Relaxed structures from a DFT study of the aqueous cleavage of the Al-N bond of Al(OH)2(H2O)-NHAl(OH)2(H2O) (a cluster model of AlN) by acid hydrolysis with H3O⁺; 3 further explicit waters, hydrolysis

They can include metastable forms and fragments. Learned potentials proposed many of the starting structures.

The reactants' complex (2 Al, 18 H, 1 N and 10 O atoms, charge +1, singlet), relaxed in B3LYP-D4 in a continuum of water:
31
pbc="F F F"
O 0.928 0.447 -1.908
Al 1.741 -0.79 -0.959
O 2.878 -1.794 -1.822
O 2.563 -0.156 0.49
N 0.272 -1.764 -0.204
Al -0.811 -0.936 1.154
O -1.788 -1.784 2.33
O -2.318 -0.901 -0.074
O 0.811 -0.938 2.272
O -1.683 0.469 -2.208
O -0.786 0.908 1.188
O 1.498 2.152 1.382
O -2.362 2.346 -0.343
H 1.445 1.026 -2.484
H 2.654 -2.077 -2.719
H -3.175 -0.616 0.282
H 3.517 -0.289 0.582
H 0.667 -2.621 0.201
H -1.372 -2.021 3.169
H -2.175 -0.414 -0.946
H 0.788 -0.464 3.119
H 1.626 -0.631 1.77
H -0.322 -2.094 -0.972
H -1.949 0.214 -3.103
H -0.678 0.461 -2.18
H -1.407 1.469 0.625
H 0.077 1.426 1.299
H 2.03 1.406 1
H 1.559 2.873 0.737
H -2.019 3.24 -0.496
H -2.205 1.854 -1.182

The products' complex (2 Al, 18 H, 1 N and 10 O atoms, charge +1, singlet), relaxed in B3LYP-D4 in a continuum of water:
31
pbc="F F F"
O 0.066 0.9 2.553
Al -0.544 2.202 1.533
O -0.54 3.71 2.393
O -2.028 1.804 0.664
N 0.767 2.203 0.096
Al -1.059 -1.775 0.254
O -0.39 -2.919 -0.879
O 0.377 -1.229 1.215
O -1.67 -0.328 -0.666
O 0.087 0.574 -2.368
O -2.381 -2.186 1.288
O 2.655 -0.943 -0.004
O 1.514 -1.723 -2.339
H -0.332 0.753 3.423
H -0.995 4.47 2.006
H 1.284 -1.149 0.764
H -2.879 1.901 1.113
H 0.501 1.637 -0.727
H -0.997 -3.483 -1.38
H 0.257 -0.394 1.812
H -1.911 0.516 -0.12
H -1.063 0.003 -1.403
H 1.675 1.843 0.411
H 0.942 3.151 -0.254
H 0.665 -0.215 -2.527
H 0.818 -2.282 -1.894
H -2.269 -2.883 1.949
H 2.418 -1.252 -0.914
H 3.347 -1.548 0.305
H -0.195 0.89 -3.239
H 1.879 -2.249 -3.067
